Relaxed structures from a DFT study of O at the Σ3 (112)[1-10] symmetric tilt grain boundary in bcc W

They can include metastable forms and reference structures, such as a clean host or a free molecule. Learned potentials proposed many of the starting structures, and made any amorphous part.

A periodic cell (1 O and 120 W atoms), relaxed in r2SCAN with the first 18 atoms held:
121
Lattice="8.9633 0 0 4.4816 8.2333 0 0 0 26.0521" pbc="T T T"
W 4.482 0.479 0
W 8.963 0.479 0
W 4.482 3.223 0
W 8.963 3.223 0
W 4.482 5.967 0
W 8.963 5.967 0
W 2.241 2.288 1.37
W 6.722 2.288 1.37
W 6.722 5.033 1.37
W 11.204 5.033 1.37
W 6.722 7.777 1.37
W 11.204 7.777 1.37
W 2.241 2.288 24.682
W 6.722 2.288 24.682
W 6.722 5.033 24.682
W 11.204 5.033 24.682
W 6.722 7.777 24.682
W 11.204 7.777 24.682
W 4.482 1.379 2.627
W 8.963 1.379 2.627
W 4.481 4.123 2.627
W 8.963 4.124 2.627
W 4.482 6.868 2.627
W 8.963 6.868 2.627
W 2.241 0.452 3.924
W 6.722 0.451 3.922
W 2.24 3.194 3.921
W 6.722 3.195 3.924
W 6.722 5.939 3.923
W 11.204 5.938 3.922
W 4.482 2.283 5.207
W 8.963 2.283 5.208
W 4.48 5.027 5.208
W 8.964 5.027 5.208
W 4.481 7.772 5.207
W 8.964 7.772 5.207
W 2.242 1.37 6.499
W 6.723 1.371 6.504
W 2.241 4.114 6.502
W 6.723 4.115 6.501
W 6.723 6.858 6.497
W 11.204 6.863 6.499
W 4.482 0.458 7.797
W 8.964 0.456 7.793
W 4.483 3.203 7.795
W 8.965 3.203 7.795
W 4.485 5.947 7.792
W 8.963 5.948 7.795
W 2.243 2.284 9.094
W 6.724 2.291 9.082
W 6.728 5.033 9.082
W 11.206 5.049 9.06
W 6.723 7.768 9.074
W 11.203 7.78 9.083
W 4.482 1.362 10.386
W 8.954 1.359 10.369
W 4.485 4.116 10.369
W 8.968 4.109 10.381
W 4.479 6.847 10.381
W 8.966 6.849 10.383
W 2.24 0.372 11.61
W 6.719 0.455 11.643
W 2.254 3.303 11.556
W 11.203 5.959 11.645
W 6.718 3.187 11.657
W 6.726 5.927 11.653
O 2 1.929 13.026
W 8.896 2.218 13.026
W 4.562 2.282 13.026
W 4.488 4.998 13.025
W 8.962 5.006 13.026
W 4.44 7.691 13.026
W 8.985 7.748 13.026
W 2.24 0.376 14.443
W 6.719 0.458 14.408
W 6.715 3.191 14.394
W 6.725 5.931 14.398
W 11.203 5.962 14.407
W 2.254 3.305 14.494
W 4.482 1.364 15.666
W 8.953 1.361 15.682
W 4.484 4.117 15.682
W 8.967 4.111 15.67
W 4.479 6.849 15.671
W 8.966 6.851 15.668
W 2.243 2.286 16.958
W 6.723 2.293 16.97
W 6.727 5.035 16.97
W 11.206 5.051 16.991
W 6.723 7.77 16.979
W 11.203 7.782 16.969
W 4.482 0.459 18.255
W 8.963 0.458 18.258
W 4.483 3.204 18.256
W 8.965 3.204 18.256
W 4.485 5.948 18.259
W 8.962 5.948 18.256
W 6.722 1.373 19.548
W 2.24 4.115 19.55
W 2.241 1.371 19.553
W 6.723 4.116 19.551
W 6.722 6.859 19.554
W 11.204 6.864 19.553
W 4.481 2.284 20.844
W 8.962 2.284 20.844
W 4.479 5.028 20.844
W 8.964 5.029 20.844
W 4.48 7.774 20.845
W 8.963 7.773 20.844
W 2.24 0.453 22.128
W 6.722 0.451 22.13
W 2.24 3.195 22.13
W 6.722 3.196 22.127
W 6.721 5.94 22.128
W 11.203 5.939 22.129
W 4.482 1.38 23.424
W 8.963 1.38 23.425
W 4.481 4.124 23.425
W 8.962 4.124 23.425
W 4.481 6.869 23.425
W 8.963 6.869 23.425

A periodic cell (1 O and 120 W atoms), relaxed in r2SCAN with the first 18 atoms held:
121
Lattice="8.9633 0 0 4.4816 8.2333 0 0 0 26.0521" pbc="T T T"
W 4.482 0.479 0
W 8.963 0.479 0
W 4.482 3.223 0
W 8.963 3.223 0
W 4.482 5.967 0
W 8.963 5.967 0
W 2.241 2.288 1.37
W 6.722 2.288 1.37
W 6.722 5.033 1.37
W 11.204 5.033 1.37
W 6.722 7.777 1.37
W 11.204 7.777 1.37
W 2.241 2.288 24.682
W 6.722 2.288 24.682
W 6.722 5.033 24.682
W 11.204 5.033 24.682
W 6.722 7.777 24.682
W 11.204 7.777 24.682
W 4.482 1.4 2.629
W 8.963 1.401 2.625
W 4.482 4.146 2.627
W 8.963 4.145 2.625
W 4.482 6.89 2.625
W 8.963 6.891 2.625
W 2.241 0.487 3.921
W 6.722 0.487 3.921
W 2.24 3.234 3.922
W 6.722 3.234 3.922
W 6.722 5.979 3.925
W 11.203 5.978 3.925
W 4.481 2.338 5.207
W 8.963 2.342 5.202
W 4.481 5.083 5.208
W 8.963 5.093 5.201
W 4.481 7.823 5.205
W 8.963 7.828 5.214
W 2.247 1.446 6.495
W 6.717 1.446 6.496
W 6.718 4.194 6.502
W 11.209 4.194 6.501
W 6.724 6.932 6.504
W 11.203 6.932 6.504
W 8.964 3.324 7.746
W 4.483 0.542 7.806
W 8.964 0.538 7.765
W 4.483 3.292 7.798
W 4.483 6.03 7.81
W 8.964 6.043 7.808
W 2.26 2.404 9.069
W 6.705 2.404 9.072
W 6.729 5.142 9.092
W 11.199 5.143 9.093
W 6.719 7.883 9.093
W 11.209 7.883 9.093
W 8.966 1.625 10.154
W 4.48 1.445 10.406
W 4.481 4.21 10.396
W 8.964 4.241 10.388
W 4.483 6.901 10.373
W 8.964 6.964 10.409
W 2.242 3.333 11.645
W 6.72 3.336 11.645
W 2.237 0.608 11.69
W 6.728 0.608 11.694
W 6.717 6.076 11.674
W 11.21 6.076 11.675
O 8.938 0.635 11.841
W 4.481 2.165 13.06
W 8.961 2.258 13.091
W 4.481 4.862 13.083
W 8.962 4.977 13.068
W 8.962 7.707 13.06
W 4.484 7.454 13.244
W 2.237 0.291 14.418
W 6.723 0.29 14.421
W 2.226 3.053 14.391
W 6.736 3.053 14.39
W 6.737 5.775 14.421
W 11.188 5.775 14.421
W 4.481 1.25 15.676
W 8.963 1.236 15.681
W 4.481 3.974 15.686
W 8.963 3.987 15.692
W 4.481 6.708 15.734
W 8.962 6.734 15.683
W 2.239 2.176 16.973
W 6.724 2.176 16.973
W 6.724 4.917 16.98
W 11.203 4.917 16.98
W 6.727 7.665 16.982
W 11.199 7.665 16.982
W 4.481 0.368 18.263
W 8.963 0.366 18.268
W 4.481 3.109 18.265
W 8.963 3.111 18.261
W 4.482 5.85 18.283
W 8.963 5.855 18.265
W 2.24 1.296 19.553
W 6.722 1.296 19.553
W 2.238 4.038 19.555
W 6.724 4.038 19.555
W 6.723 6.785 19.556
W 11.202 6.785 19.556
W 4.48 2.226 20.849
W 8.961 7.716 20.85
W 8.961 2.225 20.851
W 4.48 4.969 20.854
W 8.961 4.97 20.851
W 4.48 7.716 20.855
W 2.239 0.41 22.133
W 6.72 0.41 22.133
W 2.239 3.154 22.132
W 6.72 3.154 22.132
W 6.721 5.899 22.134
W 11.202 5.899 22.133
W 4.48 1.358 23.427
W 8.962 1.359 23.428
W 4.481 4.102 23.429
W 8.962 4.103 23.428
W 4.48 6.848 23.429
W 8.962 6.848 23.428

A periodic cell (1 O and 120 W atoms), relaxed in r2SCAN with the first 18 atoms held:
121
Lattice="8.9633 0 0 4.4816 8.2333 0 0 0 26.0521" pbc="T T T"
W 4.482 0.479 0
W 8.963 0.479 0
W 4.482 3.223 0
W 8.963 3.223 0
W 4.482 5.967 0
W 8.963 5.967 0
W 2.241 2.288 1.37
W 6.722 2.288 1.37
W 6.722 5.033 1.37
W 11.204 5.033 1.37
W 6.722 7.777 1.37
W 11.204 7.777 1.37
W 2.241 2.288 24.682
W 6.722 2.288 24.682
W 6.722 5.033 24.682
W 11.204 5.033 24.682
W 6.722 7.777 24.682
W 11.204 7.777 24.682
W 4.484 1.374 2.625
W 8.965 1.375 2.626
W 4.483 4.118 2.627
W 8.965 4.119 2.627
W 4.484 6.862 2.626
W 8.966 6.863 2.626
W 2.245 0.441 3.921
W 6.727 0.44 3.92
W 2.245 3.184 3.921
W 6.726 3.186 3.922
W 6.727 5.929 3.923
W 11.207 5.929 3.923
W 4.487 2.269 5.205
W 8.968 2.269 5.205
W 4.487 5.013 5.206
W 8.97 5.013 5.204
W 4.488 7.756 5.202
W 8.969 7.758 5.205
W 2.25 1.354 6.502
W 6.73 1.356 6.497
W 2.247 4.095 6.502
W 6.728 4.097 6.5
W 6.73 6.838 6.494
W 11.212 6.841 6.496
W 4.495 0.435 7.787
W 8.969 0.433 7.777
W 4.489 3.186 7.793
W 8.973 3.186 7.793
W 4.491 5.923 7.792
W 8.974 5.923 7.794
W 2.252 2.265 9.09
W 6.723 2.277 9.066
W 6.736 5.012 9.081
W 11.216 5.013 9.074
W 6.735 7.751 9.069
W 11.221 7.757 9.08
W 8.946 1.376 10.315
W 4.518 1.341 10.363
W 4.484 4.079 10.39
W 8.971 4.091 10.393
W 4.479 6.806 10.371
W 9.012 6.802 10.366
W 2.418 0.295 11.573
W 6.694 0.431 11.642
W 2.274 3.229 11.651
W 6.718 3.174 11.655
W 6.721 5.906 11.656
W 11.222 5.908 11.655
O 0.721 1.025 12.165
W 4.456 2.248 13.034
W 4.484 4.971 13.048
W 8.945 5.064 13.045
W 9.006 7.76 13.03
W 4.433 7.642 13.107
W 8.84 2.456 13.162
W 2.263 0.489 14.434
W 6.728 0.488 14.409
W 2.224 3.25 14.417
W 6.674 3.261 14.434
W 6.722 5.985 14.41
W 11.189 5.971 14.413
W 4.471 1.389 15.67
W 8.951 1.401 15.684
W 4.461 4.134 15.686
W 8.947 4.157 15.7
W 4.472 6.877 15.669
W 8.957 6.881 15.679
W 2.227 2.322 16.977
W 6.709 2.318 16.98
W 6.71 5.069 16.977
W 11.196 5.066 16.978
W 6.712 7.813 16.964
W 11.196 7.807 16.97
W 4.473 0.483 18.259
W 8.956 0.477 18.258
W 4.473 3.225 18.262
W 8.954 3.228 18.262
W 4.475 5.97 18.264
W 8.954 5.975 18.264
W 2.234 1.389 19.552
W 6.716 1.389 19.554
W 6.715 4.134 19.554
W 11.195 4.135 19.554
W 6.715 6.88 19.554
W 11.196 6.88 19.552
W 4.475 2.297 20.846
W 8.957 2.297 20.846
W 4.475 5.043 20.845
W 8.957 5.042 20.846
W 4.475 7.788 20.848
W 8.957 7.788 20.846
W 2.235 0.461 22.13
W 6.718 0.46 22.13
W 2.236 3.204 22.13
W 6.717 3.205 22.13
W 6.718 5.949 22.129
W 11.2 5.949 22.129
W 4.48 1.385 23.425
W 8.961 1.385 23.426
W 4.479 4.129 23.425
W 8.961 4.13 23.425
W 4.479 6.873 23.425
W 8.961 6.874 23.425

A periodic cell (1 O and 120 W atoms), relaxed in r2SCAN with the first 18 atoms held:
121
Lattice="8.9633 0 0 4.4816 8.2333 0 0 0 26.0521" pbc="T T T"
W 4.482 0.479 0
W 8.963 0.479 0
W 4.482 3.223 0
W 8.963 3.223 0
W 4.482 5.967 0
W 8.963 5.967 0
W 2.241 2.288 1.37
W 6.722 2.288 1.37
W 6.722 5.033 1.37
W 11.204 5.033 1.37
W 6.722 7.777 1.37
W 11.204 7.777 1.37
W 2.241 2.288 24.682
W 6.722 2.288 24.682
W 6.722 5.033 24.682
W 11.204 5.033 24.682
W 6.722 7.777 24.682
W 11.204 7.777 24.682
W 4.482 1.379 2.625
W 8.964 1.379 2.625
W 4.482 4.123 2.625
W 8.963 4.123 2.625
W 4.481 6.868 2.625
W 8.963 6.867 2.625
W 6.722 0.449 3.919
W 2.241 0.45 3.92
W 2.241 3.194 3.918
W 6.723 3.193 3.92
W 6.722 5.938 3.921
W 11.204 5.937 3.92
W 4.482 2.281 5.203
W 8.963 2.282 5.204
W 4.481 5.025 5.203
W 8.965 5.025 5.202
W 4.481 7.77 5.203
W 8.964 7.77 5.202
W 2.243 1.37 6.493
W 6.726 1.371 6.497
W 2.243 4.114 6.496
W 6.721 4.114 6.496
W 6.722 6.856 6.488
W 11.205 6.858 6.496
W 4.489 0.455 7.781
W 8.964 0.455 7.787
W 4.485 3.203 7.788
W 8.967 3.206 7.788
W 4.481 5.944 7.792
W 8.964 5.943 7.788
W 6.73 7.766 9.046
W 2.241 2.288 9.071
W 6.723 2.294 9.069
W 6.72 5.034 9.076
W 11.202 5.035 9.072
W 11.205 7.776 9.078
W 8.951 1.377 10.33
W 4.505 1.369 10.352
W 4.472 4.113 10.375
W 8.955 4.11 10.373
W 8.976 6.843 10.37
W 4.482 6.853 10.383
W 2.351 0.411 11.533
W 6.725 0.465 11.637
W 2.239 3.242 11.626
W 6.699 3.217 11.646
W 6.714 5.949 11.648
W 11.19 5.935 11.635
O 1.162 0.872 13.023
W 4.433 2.251 13.025
W 8.813 2.397 13.027
W 4.464 4.96 13.026
W 8.944 5.047 13.025
W 4.348 7.642 13.026
W 9.001 7.755 13.026
W 6.723 0.47 14.413
W 2.238 3.246 14.424
W 6.697 3.222 14.405
W 11.189 5.941 14.417
W 6.712 5.954 14.403
W 2.349 0.417 14.517
W 4.503 1.373 15.699
W 8.95 1.381 15.72
W 4.471 4.117 15.676
W 8.954 4.114 15.678
W 8.975 6.847 15.681
W 4.481 6.856 15.668
W 2.24 2.292 16.98
W 6.721 2.298 16.982
W 6.719 5.037 16.975
W 11.202 5.039 16.98
W 6.729 7.771 17.005
W 11.204 7.781 16.974
W 4.487 0.458 18.27
W 8.963 0.458 18.264
W 4.483 3.206 18.263
W 8.966 3.209 18.262
W 4.48 5.947 18.259
W 8.963 5.946 18.263
W 2.241 1.372 19.559
W 6.725 1.374 19.555
W 2.242 4.116 19.555
W 6.721 4.117 19.555
W 6.721 6.859 19.563
W 11.204 6.861 19.554
W 4.481 2.284 20.849
W 8.962 2.284 20.847
W 4.479 5.028 20.848
W 8.964 5.028 20.849
W 4.479 7.772 20.848
W 8.963 7.772 20.849
W 2.24 0.452 22.132
W 6.721 0.45 22.133
W 2.24 3.195 22.133
W 6.722 3.196 22.131
W 6.721 5.94 22.131
W 11.203 5.939 22.131
W 4.482 1.38 23.426
W 8.963 1.38 23.427
W 4.481 4.124 23.427
W 8.962 4.124 23.427
W 4.481 6.869 23.427
W 8.963 6.868 23.427

A periodic cell (1 O and 120 W atoms), relaxed in r2SCAN with the first 18 atoms held:
121
Lattice="8.9633 0 0 4.4816 8.2333 0 0 0 26.0521" pbc="T T T"
W 4.482 0.479 0
W 8.963 0.479 0
W 4.482 3.223 0
W 8.963 3.223 0
W 4.482 5.967 0
W 8.963 5.967 0
W 2.241 2.288 1.37
W 6.722 2.288 1.37
W 6.722 5.033 1.37
W 11.204 5.033 1.37
W 6.722 7.777 1.37
W 11.204 7.777 1.37
W 2.241 2.288 24.682
W 6.722 2.288 24.682
W 6.722 5.033 24.682
W 11.204 5.033 24.682
W 6.722 7.777 24.682
W 11.204 7.777 24.682
W 4.483 1.379 2.625
W 8.965 1.379 2.625
W 4.483 4.123 2.625
W 8.965 4.123 2.626
W 4.483 6.868 2.625
W 8.964 6.868 2.625
W 2.243 0.449 3.92
W 6.726 0.449 3.919
W 2.244 3.193 3.92
W 6.725 3.193 3.92
W 6.725 5.937 3.921
W 11.207 5.938 3.92
W 4.486 2.282 5.204
W 8.967 2.281 5.204
W 4.486 5.025 5.203
W 8.967 5.025 5.203
W 4.486 7.77 5.201
W 8.967 7.77 5.203
W 2.247 1.369 6.497
W 6.73 1.37 6.496
W 2.247 4.114 6.496
W 6.73 4.114 6.496
W 6.729 6.856 6.495
W 11.21 6.856 6.495
W 4.49 0.455 7.786
W 8.974 0.454 7.786
W 4.49 3.199 7.791
W 8.972 3.203 7.788
W 4.49 5.943 7.787
W 8.971 5.945 7.792
W 2.252 2.294 9.072
W 6.735 2.29 9.068
W 6.73 5.029 9.078
W 11.213 5.033 9.08
W 6.737 7.776 9.069
W 11.21 7.778 9.068
W 4.489 1.36 10.369
W 8.979 1.368 10.35
W 4.492 4.102 10.373
W 8.969 4.101 10.37
W 4.497 6.848 10.363
W 8.968 6.842 10.375
W 6.72 0.45 11.595
W 2.287 0.471 11.61
W 2.239 3.2 11.643
W 6.737 3.183 11.635
W 6.731 5.932 11.64
W 11.207 5.934 11.624
W 4.593 7.801 12.856
W 4.488 2.26 12.996
W 8.948 2.255 13.006
W 4.487 4.925 12.965
W 8.928 4.992 13.012
W 8.98 7.741 13.018
O 12.317 7.289 14.256
W 2.237 0.451 14.397
W 6.622 0.615 14.376
W 2.218 3.158 14.384
W 6.7 3.254 14.397
W 11.079 5.788 14.425
W 6.719 5.959 14.399
W 4.448 1.383 15.678
W 8.967 1.406 15.699
W 4.46 4.117 15.66
W 8.931 4.096 15.679
W 4.555 6.826 15.745
W 8.964 6.864 15.667
W 2.228 2.293 16.975
W 6.707 2.302 16.97
W 6.724 5.042 16.974
W 11.195 5.031 16.971
W 6.735 7.785 16.983
W 11.185 7.795 17.001
W 4.479 0.464 18.262
W 8.957 0.46 18.261
W 4.474 3.207 18.256
W 8.955 3.203 18.262
W 4.483 5.942 18.283
W 8.953 5.945 18.261
W 2.238 1.373 19.554
W 6.717 1.377 19.553
W 6.714 4.115 19.554
W 11.198 4.115 19.554
W 6.721 6.863 19.558
W 11.198 6.86 19.553
W 4.475 2.284 20.847
W 8.959 2.284 20.847
W 8.958 5.03 20.845
W 8.961 7.774 20.846
W 4.475 5.028 20.851
W 4.477 7.774 20.85
W 2.237 0.451 22.132
W 6.719 0.451 22.13
W 2.236 3.195 22.13
W 6.721 3.195 22.13
W 6.72 5.94 22.13
W 11.199 5.939 22.13
W 4.48 1.38 23.425
W 8.962 1.381 23.428
W 4.48 4.125 23.426
W 8.96 4.124 23.427
W 4.48 6.87 23.426
W 8.961 6.868 23.427

A periodic cell (1 O and 119 W atoms), relaxed in r2SCAN with the first 18 atoms held:
120
Lattice="8.9633 0 0 4.4816 8.2333 0 0 0 26.0521" pbc="T T T"
W 4.482 0.479 0
W 8.963 0.479 0
W 4.482 3.223 0
W 8.963 3.223 0
W 4.482 5.967 0
W 8.963 5.967 0
W 2.241 2.288 1.37
W 6.722 2.288 1.37
W 6.722 5.033 1.37
W 11.204 5.033 1.37
W 6.722 7.777 1.37
W 11.204 7.777 1.37
W 2.241 2.288 24.682
W 6.722 2.288 24.682
W 6.722 5.033 24.682
W 11.204 5.033 24.682
W 6.722 7.777 24.682
W 11.204 7.777 24.682
W 4.484 1.369 2.636
W 8.966 1.37 2.636
W 4.484 4.115 2.637
W 8.965 4.115 2.637
W 4.482 6.858 2.636
W 8.966 6.858 2.637
W 2.244 0.431 3.936
W 6.727 0.433 3.936
W 2.244 3.179 3.934
W 6.727 3.177 3.936
W 6.726 5.923 3.937
W 11.208 5.923 3.936
W 4.489 2.259 5.222
W 8.968 2.256 5.226
W 4.491 5.004 5.222
W 8.966 5.002 5.229
W 4.488 7.748 5.227
W 8.969 7.748 5.228
W 2.249 1.34 6.516
W 6.732 1.336 6.528
W 2.246 4.079 6.526
W 6.734 4.082 6.527
W 6.729 6.832 6.532
W 11.213 6.826 6.52
W 4.492 0.42 7.822
W 8.974 0.423 7.832
W 4.492 3.165 7.813
W 8.973 3.158 7.826
W 4.489 5.901 7.811
W 8.976 5.908 7.82
W 2.268 2.223 9.101
W 6.728 2.242 9.111
W 6.736 4.988 9.101
W 11.205 4.993 9.108
W 6.729 7.738 9.129
W 11.217 7.735 9.11
W 4.471 1.306 10.412
W 9.031 1.274 10.44
W 4.473 4.043 10.402
W 8.983 4.048 10.397
W 4.498 6.771 10.372
W 8.943 6.821 10.408
W 6.724 0.4 11.65
W 6.717 5.895 11.641
W 2.265 3.102 11.658
W 6.74 3.178 11.658
W 11.208 5.869 11.671
O 1.268 1.008 12.242
W 4.515 2.275 13
W 4.483 5.019 13.013
W 8.955 5.041 13.02
W 4.459 7.739 12.988
W 8.971 7.78 13.013
W 8.902 2.364 13.083
W 2.247 0.551 14.226
W 6.721 0.525 14.383
W 2.258 3.317 14.395
W 6.695 3.276 14.401
W 6.72 6.041 14.369
W 11.192 6.027 14.39
W 4.454 1.419 15.637
W 8.965 1.424 15.647
W 4.481 6.921 15.618
W 8.946 6.921 15.63
W 4.48 4.171 15.655
W 8.95 4.178 15.654
W 2.233 2.338 16.919
W 6.717 2.344 16.945
W 6.714 5.094 16.946
W 11.198 5.097 16.944
W 6.716 7.841 16.911
W 11.197 7.838 16.935
W 4.474 0.505 18.223
W 8.96 0.501 18.225
W 4.474 3.247 18.234
W 8.959 3.25 18.231
W 4.476 5.995 18.23
W 8.956 5.998 18.229
W 2.235 1.406 19.525
W 6.718 1.407 19.528
W 11.197 4.15 19.525
W 6.717 4.154 19.527
W 6.716 6.901 19.523
W 11.198 6.898 19.529
W 4.476 2.312 20.825
W 8.957 2.312 20.825
W 4.477 5.058 20.825
W 8.957 5.058 20.825
W 4.476 7.801 20.824
W 8.958 7.802 20.824
W 2.237 0.471 22.112
W 6.719 0.47 22.116
W 2.238 3.215 22.115
W 6.719 3.215 22.116
W 6.719 5.96 22.113
W 11.2 5.959 22.114
W 4.479 1.39 23.415
W 8.962 1.391 23.415
W 4.479 4.135 23.416
W 8.961 4.135 23.416
W 4.48 6.879 23.415
W 8.961 6.879 23.415

A slab (1 O and 120 W atoms), relaxed in r2SCAN with the first 18 atoms held:
121
Lattice="8.9633 0 0 4.4816 8.2333 0 0 0 37.33" pbc="T T F"
W 2.239 2.252 17.942
W 6.721 2.252 17.942
W 6.721 4.997 17.942
W 11.203 4.997 17.942
W 6.721 7.741 17.942
W 11.203 7.741 17.942
W 4.48 0.487 19.323
W 8.961 0.487 19.323
W 4.48 3.231 19.323
W 8.962 3.231 19.323
W 4.48 5.976 19.323
W 8.962 5.976 19.323
W 2.239 2.33 20.679
W 6.721 2.33 20.679
W 6.721 5.074 20.679
W 11.203 5.074 20.679
W 6.721 7.819 20.679
W 11.203 7.819 20.679
W 4.489 2.187 6.503
W 8.971 2.187 6.503
W 4.489 4.931 6.503
W 8.971 4.931 6.503
W 4.489 7.676 6.503
W 8.971 7.676 6.504
W 2.247 0.419 7.601
W 6.729 0.419 7.601
W 2.247 3.164 7.601
W 6.729 3.164 7.601
W 6.729 5.908 7.601
W 11.211 5.908 7.601
W 4.487 1.376 8.912
W 8.969 1.376 8.912
W 4.487 4.12 8.912
W 8.969 4.12 8.912
W 4.487 6.864 8.912
W 8.969 6.865 8.912
W 2.245 2.275 10.196
W 6.726 2.275 10.196
W 6.726 5.02 10.196
W 11.208 5.02 10.196
W 6.726 7.764 10.196
W 11.208 7.764 10.196
W 4.485 0.434 11.521
W 8.966 0.434 11.521
W 4.485 3.179 11.521
W 8.966 3.179 11.521
W 4.485 5.923 11.521
W 8.966 5.923 11.521
W 2.243 1.34 12.796
W 6.724 1.34 12.796
W 2.243 4.085 12.796
W 6.724 4.084 12.796
W 6.724 6.829 12.796
W 11.206 6.829 12.796
W 4.482 2.264 14.095
W 8.964 2.264 14.095
W 4.483 5.009 14.095
W 8.964 5.009 14.095
W 4.483 7.753 14.095
W 8.964 7.753 14.095
W 2.241 0.425 15.376
W 6.723 0.425 15.376
W 2.241 3.17 15.376
W 6.723 3.17 15.376
W 6.723 5.914 15.376
W 11.204 5.914 15.376
W 4.481 1.354 16.684
W 8.963 1.354 16.684
W 4.481 4.098 16.684
W 8.963 4.098 16.684
W 4.481 6.843 16.684
W 8.963 6.843 16.684
W 4.481 1.415 21.954
W 8.964 1.415 21.954
W 4.481 4.159 21.954
W 8.963 4.159 21.954
W 4.482 6.904 21.953
W 8.963 6.904 21.953
W 2.241 0.493 23.249
W 6.723 0.493 23.247
W 2.241 3.239 23.249
W 6.723 3.237 23.248
W 6.723 5.982 23.244
W 11.204 5.981 23.247
W 4.483 2.314 24.535
W 8.964 2.314 24.535
W 4.484 5.06 24.535
W 8.963 5.06 24.535
W 4.484 7.803 24.534
W 8.963 7.803 24.534
W 2.243 1.416 25.816
W 6.725 1.409 25.814
W 6.724 4.155 25.816
W 11.206 4.152 25.817
W 6.725 6.901 25.822
W 11.206 6.896 25.812
W 4.482 0.499 27.137
W 8.969 0.5 27.137
W 4.477 3.25 27.139
W 8.973 3.25 27.14
W 4.481 5.987 27.138
W 8.969 5.988 27.138
W 2.245 2.332 28.434
W 6.726 2.35 28.41
W 6.727 5.09 28.417
W 11.208 5.09 28.427
W 6.727 7.812 28.392
W 11.208 7.833 28.417
W 4.479 1.384 29.698
W 8.975 1.383 29.697
W 4.475 4.131 29.747
W 8.98 4.13 29.748
W 4.507 6.884 29.727
W 8.947 6.885 29.728
W 6.728 0.427 30.809
W 6.727 3.134 30.814
W 6.728 5.905 30.832
W 11.209 5.931 30.825
W 2.246 0.431 30.928
W 2.247 3.191 30.923
O 2.249 1.801 32.277

A slab (1 O and 120 W atoms), relaxed in r2SCAN with the first 18 atoms held:
121
Lattice="8.9633 0 0 4.4816 8.2333 0 0 0 37.33" pbc="T T F"
W 2.239 2.252 17.942
W 6.721 2.252 17.942
W 6.721 4.997 17.942
W 11.203 4.997 17.942
W 6.721 7.741 17.942
W 11.203 7.741 17.942
W 4.48 0.487 19.323
W 8.961 0.487 19.323
W 4.48 3.231 19.323
W 8.962 3.231 19.323
W 4.48 5.976 19.323
W 8.962 5.976 19.323
W 2.239 2.33 20.679
W 6.721 2.33 20.679
W 6.721 5.074 20.679
W 11.203 5.074 20.679
W 6.721 7.819 20.679
W 11.203 7.819 20.679
O 8.967 3.573 5.058
W 8.962 2.203 6.406
W 8.962 4.964 6.41
W 4.481 2.2 6.524
W 4.481 4.907 6.519
W 4.481 7.678 6.502
W 8.963 7.703 6.509
W 2.219 0.422 7.608
W 6.742 0.421 7.608
W 2.231 3.154 7.639
W 6.728 3.153 7.639
W 6.734 5.9 7.588
W 11.191 5.901 7.589
W 8.961 1.349 8.944
W 4.479 1.371 8.918
W 4.479 4.121 8.925
W 8.961 4.102 8.902
W 4.48 6.86 8.918
W 8.961 6.86 8.908
W 2.236 2.269 10.197
W 6.722 2.269 10.197
W 6.727 5.02 10.194
W 11.193 5.019 10.194
W 6.723 7.758 10.196
W 11.197 7.758 10.196
W 4.48 0.432 11.524
W 8.961 0.438 11.514
W 4.479 3.178 11.522
W 8.961 3.185 11.52
W 4.479 5.924 11.52
W 8.961 5.922 11.519
W 2.236 1.339 12.798
W 6.722 1.339 12.798
W 2.238 4.084 12.796
W 6.72 4.084 12.797
W 6.719 6.829 12.796
W 11.203 6.829 12.796
W 4.479 2.264 14.098
W 8.961 2.264 14.096
W 4.479 5.008 14.096
W 8.961 5.009 14.095
W 4.479 7.752 14.1
W 8.961 7.752 14.097
W 2.239 0.425 15.377
W 6.72 0.426 15.377
W 2.238 3.17 15.377
W 6.72 3.17 15.377
W 6.721 5.914 15.376
W 11.201 5.914 15.376
W 4.48 1.354 16.685
W 8.962 1.355 16.685
W 4.48 4.098 16.685
W 8.961 4.099 16.685
W 4.48 6.844 16.684
W 8.962 6.843 16.686
W 4.481 1.416 21.955
W 8.963 1.416 21.955
W 4.481 4.16 21.954
W 8.963 4.16 21.954
W 4.481 6.905 21.954
W 8.963 6.904 21.954
W 2.24 0.494 23.249
W 6.722 0.494 23.249
W 2.24 3.239 23.249
W 6.722 3.239 23.249
W 6.722 5.983 23.249
W 11.203 5.983 23.249
W 4.481 2.316 24.535
W 8.963 2.316 24.535
W 4.481 5.061 24.535
W 8.963 5.061 24.535
W 4.481 7.805 24.535
W 8.963 7.805 24.535
W 2.241 1.411 25.814
W 6.722 1.411 25.814
W 6.722 4.155 25.814
W 11.204 4.155 25.814
W 6.722 6.9 25.814
W 11.204 6.899 25.814
W 4.482 0.506 27.137
W 8.963 0.506 27.137
W 4.482 3.251 27.137
W 8.963 3.251 27.137
W 4.482 5.995 27.137
W 8.963 5.995 27.137
W 2.242 2.351 28.422
W 6.723 2.351 28.422
W 6.723 5.095 28.422
W 11.205 5.095 28.422
W 6.723 7.84 28.422
W 11.205 7.84 28.422
W 4.483 1.395 29.734
W 8.965 1.395 29.734
W 4.483 4.139 29.734
W 8.965 4.139 29.734
W 4.483 6.884 29.734
W 8.965 6.884 29.734
W 2.243 0.416 30.829
W 6.724 0.416 30.829
W 2.243 3.161 30.829
W 6.724 3.161 30.829
W 6.724 5.905 30.829
W 11.206 5.905 30.829
